Relaxed surfaces of MgLi3Hf12N16 (Amm2)

Miller indices refer to the conventional cell with roughly a = 6.3 Å, b = 6.3 Å, c = 17.9 Å. A slab's termination, or an adsorbate's site, needn't be the most stable one. Unless it was free, the lattice is the bulk crystal's, which may come from another functional.

A (001) slab (24 Hf, 6 Li, 2 Mg and 32 N atoms), relaxed in r2SCAN with the first 32 atoms held:
64
Lattice="6.3073 0 0 0 6.306 0 0 0 30.7384" pbc="T T F"
Hf 3.154 0 12.032
N 1.576 1.574 11.99
N 4.731 1.574 11.99
Hf 0 3.153 12.044
Li 3.154 3.153 12.044
N 1.576 4.732 11.99
N 4.731 4.732 11.99
Li 0 0 12.054
N 3.154 0 14.248
Hf 1.586 1.585 14.219
Hf 4.721 1.585 14.219
Hf 1.586 4.721 14.219
Hf 4.721 4.721 14.219
N 0 0 14.278
N 0 3.153 14.254
N 3.154 3.153 14.254
Mg 0 0 16.48
Hf 3.154 0 16.465
N 1.553 1.552 16.515
N 4.754 1.552 16.515
Hf 0 3.153 16.465
Li 3.154 3.153 16.46
N 1.553 4.754 16.515
N 4.754 4.754 16.515
N 3.154 0 18.667
N 0 3.153 18.669
N 0 0 18.762
Hf 1.585 1.584 18.771
Hf 4.722 1.584 18.771
N 3.154 3.153 18.785
Hf 1.585 4.722 18.771
Hf 4.722 4.722 18.771
Hf 0 0 7.517
Hf 3.154 3.153 7.518
Mg 3.154 0 7.564
N 1.61 1.543 7.604
N 4.697 1.543 7.604
Li 0 3.153 7.576
N 1.61 4.763 7.604
N 4.697 4.763 7.604
N 0 0 9.603
N 3.154 3.153 9.604
N 3.154 0 9.832
Hf 1.569 1.584 9.793
Hf 4.738 1.584 9.793
N 0 3.153 9.839
Hf 1.569 4.722 9.793
Hf 4.738 4.722 9.793
Hf 0 0 20.978
Li 3.154 0 20.962
N 1.577 1.576 21.003
N 4.731 1.576 21.003
Li 0 3.153 20.96
Hf 3.154 3.153 20.991
N 1.577 4.73 21.003
N 4.731 4.73 21.003
Hf 1.577 1.576 23.087
Hf 4.731 1.576 23.087
Hf 1.577 4.73 23.087
Hf 4.731 4.73 23.087
N 0 0 23.249
N 3.154 0 23.339
N 0 3.153 23.339
N 3.154 3.153 23.258
